Relaxed structures: Fm-3m PbF2(110) on F-43m ZnSe(110)

1 cell of PbF2(110) on 1 of ZnSe(110), with [1-10] along [1-10]; the film is strained by −4.2% and −4.2% in the plane and +4.7% along its normal. The learned potential PET-MAD placed the film on the substrate, for up to three pairs of terminations. DFT then relaxed up to 6 Å on each side of the interface, with the rest of the substrate held and the rest of the film rigid, and the same atoms of each slab alone.

The interface (18 F, 9 Pb, 10 Se and 10 Zn atoms), relaxed in r2SCAN+rVV10:
47
Lattice="3.9914 0 0 0 5.6447 0 0 0 51.2" pbc="T T F"
Se 3.988 4.357 6.618
Zn 1.991 3.236 7.25
Zn 0.001 5.633 8.686
Se 1.995 1.408 8.788
Se 0.001 4.252 10.742
Zn 1.997 2.833 10.786
Zn 0 0 12.756
Se 1.996 1.411 12.756
Zn 1.996 2.822 14.752
Se 0 4.234 14.752
Zn 0 0 16.747
Se 1.996 1.411 16.747
Zn 1.996 2.822 18.743
Se 0 4.234 18.743
Zn 3.99 0 20.741
Se 1.994 1.412 20.737
Zn 1.994 2.825 22.727
Se 3.989 4.24 22.746
Zn 3.988 0.137 24.635
Se 1.993 1.47 24.749
F 3.989 4.716 26.294
Pb 1.993 3.289 27.076
F 3.989 2.046 27.464
Pb 3.987 0.446 29.282
F 1.991 1.843 29.312
F 1.991 4.57 29.382
F 3.986 1.692 31.344
Pb 1.991 3.232 31.45
F 3.987 4.674 31.502
Pb 3.986 0.406 33.658
F 1.99 1.869 33.659
F 1.99 4.585 33.658
F 3.985 1.763 35.839
Pb 1.99 3.228 35.839
F 3.986 4.691 35.84
Pb 3.986 0.406 38.02
F 1.99 1.869 38.021
F 1.99 4.585 38.02
F 3.99 1.773 40.176
Pb 1.989 3.229 40.181
F 3.986 4.68 40.176
Pb 3.986 0.405 42.477
F 1.99 1.921 42.513
F 1.991 4.536 42.505
F 3.987 1.818 44.422
F 3.987 4.629 44.429
Pb 1.987 3.224 44.513

The strained slab of Fm-3m PbF2(110) alone (18 F and 9 Pb atoms), relaxed in r2SCAN+rVV10:
27
Lattice="3.9914 0 0 0 5.6447 0 0 0 30.72" pbc="T T F"
Pb 1.986 3.264 6.712
F 3.983 1.859 6.802
F 3.984 4.668 6.807
Pb 3.983 0.443 8.735
F 1.988 1.964 8.697
F 1.986 4.568 8.696
F 3.986 1.814 11.037
Pb 1.989 3.267 11.028
F 3.985 4.719 11.038
Pb 3.983 0.446 13.175
F 1.988 1.909 13.176
F 1.988 4.625 13.175
F 3.983 1.803 15.355
Pb 1.988 3.269 15.356
F 3.984 4.732 15.357
Pb 3.983 0.446 17.536
F 1.988 1.909 17.538
F 1.988 4.625 17.536
F 3.988 1.814 19.693
Pb 1.987 3.269 19.698
F 3.984 4.721 19.693
Pb 3.983 0.445 21.994
F 1.988 1.962 22.03
F 1.989 4.577 22.021
F 3.985 1.858 23.939
F 3.985 4.67 23.946
Pb 1.985 3.264 24.03
